Relaxed structures from a DFT study of butanal adsorbed on bare Cu2O(111)

They can include metastable forms and reference structures, such as a clean host or a free molecule. Learned potentials proposed many of the starting structures, and made any amorphous part.

A slab (C4Cu64H8O33), relaxed in r2SCAN+rVV10 with the first 48 atoms held:
109
Lattice="11.9648 0 0 -5.9824 10.3618 0 0 0 30" pbc="T T F"
O 3.5 1.739 5
O 9.482 1.739 5
O 0.509 6.92 5
O 6.491 6.92 5
Cu -1.04 2.603 5.627
Cu 4.942 2.603 5.627
Cu -4.031 7.784 5.627
Cu 1.951 7.784 5.627
Cu 3.378 0.077 5.687
Cu 9.361 0.077 5.687
Cu 2.124 2.662 5.716
Cu 8.107 2.662 5.716
Cu 0.387 5.258 5.687
Cu 6.369 5.258 5.687
Cu -0.867 7.843 5.716
Cu 5.116 7.843 5.716
O 0.505 3.472 6.111
O 6.487 3.472 6.111
O -2.486 8.653 6.111
O 3.496 8.653 6.111
Cu -2.011 4.684 6.224
Cu 3.971 4.684 6.224
Cu -5.002 9.865 6.224
Cu 0.98 9.865 6.224
O -0.15 0.395 7.472
O 5.833 0.395 7.472
O -3.141 5.576 7.472
O 2.841 5.576 7.472
Cu 0.05 3.676 7.914
Cu 6.032 3.676 7.914
Cu -2.941 8.857 7.914
Cu 3.041 8.857 7.914
Cu 1.334 1.229 8.211
Cu 4.325 1.218 8.158
Cu 7.316 1.229 8.211
Cu 10.307 1.218 8.158
Cu -1.658 6.41 8.211
Cu 1.334 6.399 8.158
Cu 4.325 6.41 8.211
Cu 7.316 6.399 8.158
Cu 2.772 3.872 8.253
Cu 8.754 3.872 8.253
Cu -0.219 9.053 8.253
Cu 5.763 9.053 8.253
O 2.842 2.11 8.836
O 8.824 2.11 8.836
O -0.149 7.291 8.836
O 5.833 7.291 8.836
O -0.172 3.917 9.738
O -3.328 8.854 9.731
O 2.765 9.092 9.741
O 5.758 3.749 9.751
Cu 4.289 4.745 10.289
Cu -4.737 9.906 10.316
Cu 1.18 9.859 10.331
Cu 5.686 2.01 10.392
Cu -0.167 2.203 10.435
Cu 1.318 4.815 10.383
Cu 2.819 7.383 10.449
Cu -1.836 9.696 10.433
Cu 4.27 9.971 10.373
Cu 7.258 4.571 10.469
Cu -1.684 4.688 10.475
Cu -3.259 7.151 10.468
Cu 2.788 1.842 10.662
Cu 8.917 2.105 10.67
Cu 5.744 7.024 10.66
Cu -0.135 7.334 10.665
O 5.607 0.275 11.037
O -0.211 0.469 11.04
O 2.832 5.648 11.053
O 8.739 5.432 11.185
O 2.731 1.509 12.494
O 9.04 2.097 12.517
Cu 3.134 4.413 12.456
O 5.597 6.663 12.483
O -0.082 7.408 12.503
Cu 5.971 9.628 12.481
Cu 6.625 0.34 12.629
Cu 0.012 5.569 12.711
Cu 1.411 2.75 12.834
Cu -1.384 3.077 12.771
Cu -1.829 7.937 12.794
Cu 7.338 2.673 12.93
Cu 5.6 4.864 12.904
Cu 4.288 7.904 12.882
Cu 1.478 8.335 12.862
Cu -3.472 10.083 12.901
Cu 9.021 0.303 12.953
Cu 4.288 2.38 12.98
Cu 8.835 5.324 13.024
Cu 7.111 7.587 12.985
O 0.123 3.884 13.37
O 5.759 3.206 13.612
O -3.387 8.416 13.595
O 3.016 8.976 13.575
O 8.521 5.307 14.858
H -0.897 4.788 15.124
H -1.132 7.292 15.09
H 1.154 6.222 15.175
C -2.785 5.357 15.896
C -1.315 5.33 15.979
C -0.77 6.78 15.99
C 0.75 6.786 16.021
H 1.138 7.804 15.958
H 8.604 5.475 16.828
H -1.178 7.327 16.845
H -1.016 4.833 16.907
H 1.131 6.33 16.938

A slab (C4Cu64H8O33), relaxed in r2SCAN+rVV10 with the first 48 atoms held:
109
Lattice="11.9648 0 0 -5.9824 10.3618 0 0 0 30" pbc="T T F"
O 3.5 1.739 5
O 9.482 1.739 5
O 0.509 6.92 5
O 6.491 6.92 5
Cu -1.04 2.603 5.627
Cu 4.942 2.603 5.627
Cu -4.031 7.784 5.627
Cu 1.951 7.784 5.627
Cu 3.378 0.077 5.687
Cu 9.361 0.077 5.687
Cu 2.124 2.662 5.716
Cu 8.107 2.662 5.716
Cu 0.387 5.258 5.687
Cu 6.369 5.258 5.687
Cu -0.867 7.843 5.716
Cu 5.116 7.843 5.716
O 0.505 3.472 6.111
O 6.487 3.472 6.111
O -2.486 8.653 6.111
O 3.496 8.653 6.111
Cu -2.011 4.684 6.224
Cu 3.971 4.684 6.224
Cu -5.002 9.865 6.224
Cu 0.98 9.865 6.224
O -0.15 0.395 7.472
O 5.833 0.395 7.472
O -3.141 5.576 7.472
O 2.841 5.576 7.472
Cu 0.05 3.676 7.914
Cu 6.032 3.676 7.914
Cu -2.941 8.857 7.914
Cu 3.041 8.857 7.914
Cu 1.334 1.229 8.211
Cu 4.325 1.218 8.158
Cu 7.316 1.229 8.211
Cu 10.307 1.218 8.158
Cu -1.658 6.41 8.211
Cu 1.334 6.399 8.158
Cu 4.325 6.41 8.211
Cu 7.316 6.399 8.158
Cu 2.772 3.872 8.253
Cu 8.754 3.872 8.253
Cu -0.219 9.053 8.253
Cu 5.763 9.053 8.253
O 2.842 2.11 8.836
O 8.824 2.11 8.836
O -0.149 7.291 8.836
O 5.833 7.291 8.836
O -0.24 3.731 9.748
O 5.811 3.914 9.741
O 2.673 8.883 9.731
O -3.208 9.089 9.74
Cu -1.697 4.737 10.295
Cu -4.791 9.859 10.329
Cu 1.252 9.92 10.312
Cu -0.294 1.996 10.402
Cu 5.822 2.197 10.441
Cu 7.305 4.809 10.384
Cu 2.722 7.173 10.443
Cu -3.152 7.38 10.447
Cu 4.168 9.708 10.44
Cu -1.703 9.965 10.377
Cu 1.258 4.561 10.451
Cu 4.285 4.685 10.457
Cu 8.765 1.848 10.665
Cu 2.937 2.088 10.668
Cu -0.213 7.017 10.661
Cu 5.88 7.323 10.668
O 11.612 0.27 11.065
O 5.775 0.463 11.055
O 2.732 5.451 11.136
O -3.147 5.646 11.056
O 8.701 1.513 12.497
O 3.075 2.062 12.509
Cu 9.116 4.425 12.474
O -0.319 6.641 12.485
O 5.968 7.382 12.508
Cu 0.039 9.599 12.475
Cu 0.687 0.28 12.646
Cu 4.636 3.04 12.71
Cu 6.064 5.548 12.751
Cu 4.227 7.912 12.823
Cu 1.368 2.634 12.914
Cu 7.397 2.758 12.88
Cu -0.351 4.841 12.899
Cu 3.06 5.322 12.941
Cu -1.632 7.873 12.893
Cu -4.437 8.296 12.886
Cu 2.548 10.077 12.896
Cu 3.08 0.269 12.952
Cu 10.264 2.379 12.972
Cu 1.201 7.561 12.981
O 6.091 3.869 13.427
O -0.211 3.177 13.593
O 2.662 8.409 13.586
O -2.9 8.946 13.587
O 3.337 4.925 14.749
H 3.871 2.357 15.068
H 4.972 6.056 15.1
C 4.319 5.23 15.427
H 5.178 1.85 16.136
C 4.121 2.124 16.106
H 3.536 1.25 16.395
H 5.736 4.293 16.605
C 4.667 4.536 16.684
C 3.829 3.309 17.02
H 2.77 3.571 16.963
H 4.619 5.3 17.474
H 4.03 3.033 18.058

A slab (C4Cu64H8O33), relaxed in r2SCAN+rVV10 with the first 48 atoms held:
109
Lattice="11.9648 0 0 -5.9824 10.3618 0 0 0 30" pbc="T T F"
O 3.5 1.739 5
O 9.482 1.739 5
O 0.509 6.92 5
O 6.491 6.92 5
Cu -1.04 2.603 5.627
Cu 4.942 2.603 5.627
Cu -4.031 7.784 5.627
Cu 1.951 7.784 5.627
Cu 3.378 0.077 5.687
Cu 9.361 0.077 5.687
Cu 2.124 2.662 5.716
Cu 8.107 2.662 5.716
Cu 0.387 5.258 5.687
Cu 6.369 5.258 5.687
Cu -0.867 7.843 5.716
Cu 5.116 7.843 5.716
O 0.505 3.472 6.111
O 6.487 3.472 6.111
O -2.486 8.653 6.111
O 3.496 8.653 6.111
Cu -2.011 4.684 6.224
Cu 3.971 4.684 6.224
Cu -5.002 9.865 6.224
Cu 0.98 9.865 6.224
O -0.15 0.395 7.472
O 5.833 0.395 7.472
O -3.141 5.576 7.472
O 2.841 5.576 7.472
Cu 0.05 3.676 7.914
Cu 6.032 3.676 7.914
Cu -2.941 8.857 7.914
Cu 3.041 8.857 7.914
Cu 1.334 1.229 8.211
Cu 4.325 1.218 8.158
Cu 7.316 1.229 8.211
Cu 10.307 1.218 8.158
Cu -1.658 6.41 8.211
Cu 1.334 6.399 8.158
Cu 4.325 6.41 8.211
Cu 7.316 6.399 8.158
Cu 2.772 3.872 8.253
Cu 8.754 3.872 8.253
Cu -0.219 9.053 8.253
Cu 5.763 9.053 8.253
O 2.842 2.11 8.836
O 8.824 2.11 8.836
O -0.149 7.291 8.836
O 5.833 7.291 8.836
O 5.785 3.93 9.739
O 2.672 8.855 9.731
O -3.19 9.086 9.744
O -0.22 3.735 9.751
Cu -1.691 4.74 10.279
Cu -4.778 9.851 10.326
Cu 1.261 9.916 10.297
Cu -0.288 1.994 10.394
Cu 5.824 2.213 10.436
Cu 7.293 4.803 10.373
Cu 2.7 7.143 10.447
Cu 4.168 9.692 10.426
Cu -1.693 9.983 10.372
Cu 1.273 4.553 10.495
Cu 4.255 4.702 10.455
Cu -3.145 7.373 10.451
Cu 8.774 1.835 10.662
Cu 2.946 2.13 10.672
Cu -0.237 7.007 10.662
Cu 5.936 7.338 10.659
O 11.615 0.256 11.042
O 5.793 0.477 11.042
O -3.162 5.631 11.047
O 2.73 5.45 11.202
Cu 9.133 4.38 12.432
Cu 0.041 9.59 12.444
O 8.703 1.47 12.489
O 3.112 2.164 12.517
O -0.368 6.626 12.487
O 6.029 7.391 12.498
Cu 0.706 0.361 12.612
Cu 7.409 2.733 12.841
Cu 4.677 3.099 12.796
Cu 6.015 5.565 12.811
Cu 4.276 7.878 12.785
Cu 2.563 10.03 12.846
Cu 3.104 0.365 12.941
Cu 1.386 2.671 12.941
Cu -0.4 4.823 12.9
Cu 1.166 7.542 12.942
Cu -1.644 7.899 12.883
Cu -4.403 8.357 12.871
Cu 10.264 2.337 12.964
Cu 3.494 5.424 12.969
O 6.17 3.884 13.451
O 2.678 8.345 13.491
O -0.228 3.156 13.581
O -2.871 9.034 13.553
O 2.312 5.033 14.438
C 3.416 5.177 15.056
H 5.678 6.775 15.054
H 4.049 4.286 15.214
H 3.205 7.249 15.463
C 3.731 6.383 15.876
C 5.224 6.651 16.045
H 5.034 8.775 16.41
H 5.71 5.779 16.492
H 3.289 6.186 16.866
C 5.49 7.898 16.875
H 6.559 8.088 16.971
H 5.072 7.802 17.88

A slab (C4Cu64H8O33), relaxed in r2SCAN+rVV10 with the first 48 atoms held:
109
Lattice="11.9648 0 0 -5.9824 10.3618 0 0 0 30" pbc="T T F"
O 3.5 1.739 5
O 9.482 1.739 5
O 0.509 6.92 5
O 6.491 6.92 5
Cu -1.04 2.603 5.627
Cu 4.942 2.603 5.627
Cu -4.031 7.784 5.627
Cu 1.951 7.784 5.627
Cu 3.378 0.077 5.687
Cu 9.361 0.077 5.687
Cu 2.124 2.662 5.716
Cu 8.107 2.662 5.716
Cu 0.387 5.258 5.687
Cu 6.369 5.258 5.687
Cu -0.867 7.843 5.716
Cu 5.116 7.843 5.716
O 0.505 3.472 6.111
O 6.487 3.472 6.111
O -2.486 8.653 6.111
O 3.496 8.653 6.111
Cu -2.011 4.684 6.224
Cu 3.971 4.684 6.224
Cu -5.002 9.865 6.224
Cu 0.98 9.865 6.224
O -0.15 0.395 7.472
O 5.833 0.395 7.472
O -3.141 5.576 7.472
O 2.841 5.576 7.472
Cu 0.05 3.676 7.914
Cu 6.032 3.676 7.914
Cu -2.941 8.857 7.914
Cu 3.041 8.857 7.914
Cu 1.334 1.229 8.211
Cu 4.325 1.218 8.158
Cu 7.316 1.229 8.211
Cu 10.307 1.218 8.158
Cu -1.658 6.41 8.211
Cu 1.334 6.399 8.158
Cu 4.325 6.41 8.211
Cu 7.316 6.399 8.158
Cu 2.772 3.872 8.253
Cu 8.754 3.872 8.253
Cu -0.219 9.053 8.253
Cu 5.763 9.053 8.253
O 2.842 2.11 8.836
O 8.824 2.11 8.836
O -0.149 7.291 8.836
O 5.833 7.291 8.836
O -0.253 3.73 9.741
O 5.728 3.822 9.738
O -3.239 8.984 9.738
O 2.739 8.979 9.736
Cu -1.736 4.692 10.287
Cu 1.263 4.671 10.266
Cu 1.255 9.933 10.304
Cu -0.241 2.013 10.442
Cu 5.744 2.104 10.432
Cu 4.245 4.69 10.438
Cu 7.227 4.7 10.395
Cu -3.201 7.26 10.428
Cu 2.748 7.258 10.435
Cu -1.749 9.897 10.357
Cu -4.731 9.807 10.474
Cu 4.248 9.785 10.457
Cu 2.775 1.938 10.667
Cu 8.721 1.859 10.67
Cu -0.233 6.948 10.658
Cu 5.771 7.197 10.662
O 5.726 0.375 11.065
O 2.719 5.526 11.077
O 8.75 5.529 11.065
O 11.712 0.301 11.163
Cu -0.072 9.323 12.319
Cu 9.031 4.227 12.405
O -0.311 6.37 12.445
O 8.566 1.45 12.489
O 2.779 1.723 12.511
Cu 2.235 4.421 12.537
O 5.762 7.128 12.497
Cu 5.771 5.294 12.722
Cu -4.55 7.942 12.681
Cu 7.172 2.624 12.801
Cu 4.258 2.796 12.794
Cu 4.08 7.833 12.783
Cu -3.087 10.271 12.811
Cu -1.66 7.558 12.86
Cu 2.441 10.007 12.878
Cu -0.339 4.606 13
Cu 1.142 7.381 12.961
Cu 5.784 10.249 12.96
Cu 10.122 2.232 13.078
Cu 1.161 2.365 13.085
O 5.768 3.609 13.361
O -3.02 8.58 13.437
O 2.528 8.339 13.564
O -0.374 2.979 13.802
O 5.628 9.699 14.74
H 7.779 6.581 14.992
H -4.469 9.002 15.088
H 5.248 6.664 15.226
C 6.439 9.035 15.398
H 7.103 5.037 15.505
C 7.248 6.077 15.806
C 5.904 6.727 16.101
C 5.994 8.214 16.542
H 7.897 6.093 16.685
H 5.399 6.19 16.907
H 5.016 8.564 16.872
H 6.719 8.296 17.358

A slab (C4Cu64H8O33), relaxed in r2SCAN+rVV10 with the first 48 atoms held:
109
Lattice="11.9648 0 0 -5.9824 10.3618 0 0 0 30" pbc="T T F"
O 3.5 1.739 5
O 9.482 1.739 5
O 0.509 6.92 5
O 6.491 6.92 5
Cu -1.04 2.603 5.627
Cu 4.942 2.603 5.627
Cu -4.031 7.784 5.627
Cu 1.951 7.784 5.627
Cu 3.378 0.077 5.687
Cu 9.361 0.077 5.687
Cu 2.124 2.662 5.716
Cu 8.107 2.662 5.716
Cu 0.387 5.258 5.687
Cu 6.369 5.258 5.687
Cu -0.867 7.843 5.716
Cu 5.116 7.843 5.716
O 0.505 3.472 6.111
O 6.487 3.472 6.111
O -2.486 8.653 6.111
O 3.496 8.653 6.111
Cu -2.011 4.684 6.224
Cu 3.971 4.684 6.224
Cu -5.002 9.865 6.224
Cu 0.98 9.865 6.224
O -0.15 0.395 7.472
O 5.833 0.395 7.472
O -3.141 5.576 7.472
O 2.841 5.576 7.472
Cu 0.05 3.676 7.914
Cu 6.032 3.676 7.914
Cu -2.941 8.857 7.914
Cu 3.041 8.857 7.914
Cu 1.334 1.229 8.211
Cu 4.325 1.218 8.158
Cu 7.316 1.229 8.211
Cu 10.307 1.218 8.158
Cu -1.658 6.41 8.211
Cu 1.334 6.399 8.158
Cu 4.325 6.41 8.211
Cu 7.316 6.399 8.158
Cu 2.772 3.872 8.253
Cu 8.754 3.872 8.253
Cu -0.219 9.053 8.253
Cu 5.763 9.053 8.253
O 2.842 2.11 8.836
O 8.824 2.11 8.836
O -0.149 7.291 8.836
O 5.833 7.291 8.836
O -0.193 3.923 9.737
O -3.318 8.864 9.729
O 2.774 9.083 9.742
O 5.775 3.74 9.754
Cu 4.298 4.731 10.284
Cu -4.73 9.912 10.312
Cu 1.19 9.853 10.329
Cu 5.697 2 10.396
Cu -0.171 2.208 10.438
Cu 1.309 4.805 10.379
Cu 2.825 7.37 10.444
Cu -1.823 9.695 10.438
Cu 4.277 9.971 10.369
Cu 7.267 4.565 10.486
Cu -1.704 4.696 10.487
Cu -3.262 7.16 10.463
Cu 2.796 1.851 10.663
Cu 8.93 2.102 10.671
Cu 5.747 7.011 10.658
Cu -0.105 7.317 10.664
O 5.622 0.268 11.048
O -0.204 0.469 11.038
O 2.835 5.63 11.037
O 8.725 5.458 11.211
O 2.744 1.514 12.493
O 9.071 2.08 12.516
Cu 3.143 4.408 12.452
O 5.608 6.635 12.48
O -0.041 7.38 12.5
Cu 5.971 9.611 12.467
Cu 6.658 0.31 12.632
Cu 0.023 5.541 12.749
Cu -1.795 7.92 12.732
Cu -1.34 3.044 12.783
Cu 7.364 2.642 12.93
Cu 1.427 2.749 12.858
Cu 5.617 4.838 12.905
Cu 7.126 7.564 12.95
Cu 4.31 7.881 12.892
Cu 1.518 8.307 12.858
Cu -3.457 10.082 12.863
Cu 9.054 0.286 12.953
Cu 4.305 2.374 12.979
Cu -2.88 5.295 13.019
O 0.141 3.867 13.421
O -3.363 8.404 13.526
O 5.786 3.182 13.611
O 3.045 8.961 13.582
O -2.771 4.843 14.828
H -0.2 6.56 15.023
H -0.706 9.014 15.158
H -2.59 7.391 15.27
C -2.418 5.376 15.88
H 0.868 8.632 15.866
C -2.091 6.803 16.048
C -0.559 7.009 15.956
C -0.208 8.489 15.981
H -2.311 4.707 16.748
H -0.061 6.479 16.772
H -0.522 8.959 16.915
H -2.43 7.135 17.034

A slab (C4Cu64H8O33), relaxed in r2SCAN+rVV10 with the first 48 atoms held:
109
Lattice="11.9648 0 0 -5.9824 10.3618 0 0 0 30" pbc="T T F"
O 3.5 1.739 5
O 9.482 1.739 5
O 0.509 6.92 5
O 6.491 6.92 5
Cu -1.04 2.603 5.627
Cu 4.942 2.603 5.627
Cu -4.031 7.784 5.627
Cu 1.951 7.784 5.627
Cu 3.378 0.077 5.687
Cu 9.361 0.077 5.687
Cu 2.124 2.662 5.716
Cu 8.107 2.662 5.716
Cu 0.387 5.258 5.687
Cu 6.369 5.258 5.687
Cu -0.867 7.843 5.716
Cu 5.116 7.843 5.716
O 0.505 3.472 6.111
O 6.487 3.472 6.111
O -2.486 8.653 6.111
O 3.496 8.653 6.111
Cu -2.011 4.684 6.224
Cu 3.971 4.684 6.224
Cu -5.002 9.865 6.224
Cu 0.98 9.865 6.224
O -0.15 0.395 7.472
O 5.833 0.395 7.472
O -3.141 5.576 7.472
O 2.841 5.576 7.472
Cu 0.05 3.676 7.914
Cu 6.032 3.676 7.914
Cu -2.941 8.857 7.914
Cu 3.041 8.857 7.914
Cu 1.334 1.229 8.211
Cu 4.325 1.218 8.158
Cu 7.316 1.229 8.211
Cu 10.307 1.218 8.158
Cu -1.658 6.41 8.211
Cu 1.334 6.399 8.158
Cu 4.325 6.41 8.211
Cu 7.316 6.399 8.158
Cu 2.772 3.872 8.253
Cu 8.754 3.872 8.253
Cu -0.219 9.053 8.253
Cu 5.763 9.053 8.253
O 2.842 2.11 8.836
O 8.824 2.11 8.836
O -0.149 7.291 8.836
O 5.833 7.291 8.836
O 5.689 3.792 9.74
O -3.264 8.918 9.737
O 2.845 9.196 9.732
O -0.151 3.872 9.754
Cu -1.736 4.668 10.297
Cu 4.247 4.807 10.324
Cu 1.239 9.909 10.322
Cu 5.685 2.057 10.386
Cu 7.199 4.608 10.438
Cu 1.321 4.817 10.38
Cu -3.288 7.186 10.394
Cu 2.87 7.49 10.448
Cu -1.778 9.784 10.424
Cu -0.105 2.169 10.483
Cu -4.679 9.858 10.471
Cu 4.361 9.991 10.457
Cu 2.854 1.969 10.668
Cu 8.98 2.264 10.667
Cu 5.763 7.194 10.662
Cu 0.029 7.412 10.668
O 5.682 0.326 11.045
O 2.785 5.749 11.031
O 8.707 5.459 11.057
O -0.115 0.452 11.184
Cu 6.808 0.732 12.505
O 2.908 1.835 12.514
O 9.191 2.545 12.495
Cu -2.056 5.795 12.481
O 5.713 7.089 12.498
O 0.267 7.596 12.504
Cu 3.215 4.801 12.608
Cu 7.353 7.927 12.711
Cu 2.834 0.012 12.768
Cu -1.467 8.12 12.84
Cu 4.385 8.341 12.79
Cu 1.558 3.021 12.928
Cu 7.461 3.057 12.888
Cu -1.21 3.437 12.912
Cu 5.685 5.275 12.855
Cu 1.704 8.685 12.906
Cu 0.015 0.382 13.024
Cu 9.152 0.772 12.988
Cu 4.45 2.753 12.954
Cu 0.29 5.811 12.982
O -3.094 8.667 13.371
O 5.896 3.625 13.576
O 0.31 4.124 13.613
O 3.191 9.447 13.595
O -0.141 0.639 14.861
H 5.366 7.984 15.072
H -4.347 9.103 15.133
H 7.481 6.609 15.157
C 0.15 0.044 15.898
H 6.125 5.78 15.928
C 6.785 6.647 16
C 5.985 7.941 15.975
C -5.036 9.169 15.982
H -0.264 0.464 16.828
H 5.301 7.989 16.827
H 7.37 6.558 16.919
H -4.466 9.171 16.916

A slab (C4Cu64H8O33), relaxed in r2SCAN+rVV10 with the first 48 atoms held:
109
Lattice="11.9648 0 0 -5.9824 10.3618 0 0 0 30" pbc="T T F"
O 3.5 1.739 5
O 9.482 1.739 5
O 0.509 6.92 5
O 6.491 6.92 5
Cu -1.04 2.603 5.627
Cu 4.942 2.603 5.627
Cu -4.031 7.784 5.627
Cu 1.951 7.784 5.627
Cu 3.378 0.077 5.687
Cu 9.361 0.077 5.687
Cu 2.124 2.662 5.716
Cu 8.107 2.662 5.716
Cu 0.387 5.258 5.687
Cu 6.369 5.258 5.687
Cu -0.867 7.843 5.716
Cu 5.116 7.843 5.716
O 0.505 3.472 6.111
O 6.487 3.472 6.111
O -2.486 8.653 6.111
O 3.496 8.653 6.111
Cu -2.011 4.684 6.224
Cu 3.971 4.684 6.224
Cu -5.002 9.865 6.224
Cu 0.98 9.865 6.224
O -0.15 0.395 7.472
O 5.833 0.395 7.472
O -3.141 5.576 7.472
O 2.841 5.576 7.472
Cu 0.05 3.676 7.914
Cu 6.032 3.676 7.914
Cu -2.941 8.857 7.914
Cu 3.041 8.857 7.914
Cu 1.334 1.229 8.211
Cu 4.325 1.218 8.158
Cu 7.316 1.229 8.211
Cu 10.307 1.218 8.158
Cu -1.658 6.41 8.211
Cu 1.334 6.399 8.158
Cu 4.325 6.41 8.211
Cu 7.316 6.399 8.158
Cu 2.772 3.872 8.253
Cu 8.754 3.872 8.253
Cu -0.219 9.053 8.253
Cu 5.763 9.053 8.253
O 2.842 2.11 8.836
O 8.824 2.11 8.836
O -0.149 7.291 8.836
O 5.833 7.291 8.836
O 5.692 3.791 9.74
O -3.269 8.928 9.737
O 2.839 9.188 9.73
O -0.137 3.87 9.755
Cu -1.722 4.669 10.294
Cu 4.251 4.805 10.325
Cu 1.235 9.905 10.318
Cu 5.684 2.054 10.384
Cu 7.205 4.607 10.433
Cu 1.332 4.817 10.386
Cu -3.284 7.193 10.39
Cu -1.78 9.786 10.43
Cu 4.354 9.989 10.449
Cu -0.097 2.17 10.492
Cu 2.876 7.485 10.454
Cu -4.687 9.864 10.475
Cu 2.855 1.963 10.668
Cu 8.993 2.268 10.665
Cu 5.789 7.182 10.662
Cu 0.021 7.415 10.669
O 5.684 0.325 11.048
O 8.717 5.46 11.042
O 2.795 5.747 11.045
O -0.132 0.452 11.19
Cu 6.829 0.738 12.493
O 2.915 1.826 12.514
O 9.218 2.552 12.492
Cu -2.056 5.814 12.472
O 5.754 7.072 12.499
O 0.263 7.609 12.503
Cu 3.248 4.798 12.617
Cu -4.57 7.918 12.732
Cu 4.403 8.32 12.736
Cu 2.848 0.003 12.794
Cu 5.723 5.255 12.845
Cu 4.462 2.737 12.949
Cu 1.58 3.028 12.925
Cu 7.485 3.053 12.886
Cu -1.189 3.452 12.907
Cu -1.466 8.129 12.87
Cu 1.714 8.686 12.882
Cu 0.107 0.231 13.01
Cu 9.18 0.773 12.964
Cu 0.294 5.824 12.977
O -3.082 8.673 13.432
O 3.217 9.44 13.547
O 5.912 3.604 13.567
O 0.334 4.137 13.604
H 6.16 8.212 14.789
O 0.22 0.425 14.862
H 4.443 6.398 15.088
H 3.848 8.746 15.687
C 5.996 8.578 15.808
C -5.792 10.04 15.839
C 4.346 6.699 16.137
C 4.576 8.196 16.288
H 3.342 6.426 16.468
H 6.737 8.118 16.471
H 5.067 6.116 16.714
H 0.263 0.163 16.826
H 4.449 8.501 17.331

A slab (C4Cu64H8O33), relaxed in r2SCAN+rVV10 with the first 48 atoms held:
109
Lattice="11.9648 0 0 -5.9824 10.3618 0 0 0 30" pbc="T T F"
O 3.5 1.739 5
O 9.482 1.739 5
O 0.509 6.92 5
O 6.491 6.92 5
Cu -1.04 2.603 5.627
Cu 4.942 2.603 5.627
Cu -4.031 7.784 5.627
Cu 1.951 7.784 5.627
Cu 3.378 0.077 5.687
Cu 9.361 0.077 5.687
Cu 2.124 2.662 5.716
Cu 8.107 2.662 5.716
Cu 0.387 5.258 5.687
Cu 6.369 5.258 5.687
Cu -0.867 7.843 5.716
Cu 5.116 7.843 5.716
O 0.505 3.472 6.111
O 6.487 3.472 6.111
O -2.486 8.653 6.111
O 3.496 8.653 6.111
Cu -2.011 4.684 6.224
Cu 3.971 4.684 6.224
Cu -5.002 9.865 6.224
Cu 0.98 9.865 6.224
O -0.15 0.395 7.472
O 5.833 0.395 7.472
O -3.141 5.576 7.472
O 2.841 5.576 7.472
Cu 0.05 3.676 7.914
Cu 6.032 3.676 7.914
Cu -2.941 8.857 7.914
Cu 3.041 8.857 7.914
Cu 1.334 1.229 8.211
Cu 4.325 1.218 8.158
Cu 7.316 1.229 8.211
Cu 10.307 1.218 8.158
Cu -1.658 6.41 8.211
Cu 1.334 6.399 8.158
Cu 4.325 6.41 8.211
Cu 7.316 6.399 8.158
Cu 2.772 3.872 8.253
Cu 8.754 3.872 8.253
Cu -0.219 9.053 8.253
Cu 5.763 9.053 8.253
O 2.842 2.11 8.836
O 8.824 2.11 8.836
O -0.149 7.291 8.836
O 5.833 7.291 8.836
O 5.697 3.788 9.739
O -0.142 3.897 9.75
O -3.259 8.921 9.741
O 2.827 9.165 9.732
Cu -1.73 4.676 10.302
Cu 4.252 4.799 10.323
Cu 1.23 9.896 10.319
Cu 5.694 2.053 10.39
Cu 7.207 4.602 10.436
Cu 1.334 4.821 10.391
Cu -3.28 7.188 10.396
Cu -1.768 9.784 10.432
Cu 4.339 9.982 10.43
Cu -0.104 2.189 10.463
Cu 2.871 7.466 10.455
Cu -4.681 9.873 10.453
Cu 2.871 1.978 10.666
Cu 9 2.248 10.668
Cu 5.794 7.174 10.665
Cu 0.018 7.419 10.671
O 5.691 0.328 11.061
O -0.144 0.464 11.132
O 8.711 5.458 11.059
O 2.801 5.734 11.061
Cu 6.862 0.71 12.496
O 2.948 1.844 12.507
O 9.248 2.503 12.496
Cu -2.066 5.798 12.495
O 5.775 7.048 12.504
O 0.255 7.615 12.507
Cu 3.296 4.8 12.629
Cu 2.885 0.006 12.715
Cu 7.409 7.883 12.759
Cu 4.448 8.293 12.82
Cu 0.118 0.228 12.938
Cu 1.601 3.038 12.911
Cu 7.523 3.023 12.899
Cu -1.172 3.429 12.904
Cu 5.757 5.24 12.882
Cu -1.476 8.122 12.892
Cu 1.728 8.663 12.9
Cu 9.214 0.725 12.984
Cu 4.503 2.739 12.952
Cu 0.287 5.827 12.974
O -3.09 8.698 13.441
O 5.958 3.585 13.589
O 0.344 4.137 13.591
O 3.233 9.397 13.584
O 0.584 0.208 14.749
H 3.047 1.109 15.073
H 6.494 8.587 15.125
C -5.134 9.588 15.442
C 3.353 1.073 16.122
H 4.161 0.342 16.204
H 3.756 2.053 16.379
H -3.594 8.921 16.654
C -4.377 9.69 16.709
H 1.389 1.452 16.929
C 2.18 0.704 17.023
H -5.056 9.332 17.496
H 2.499 0.71 18.068
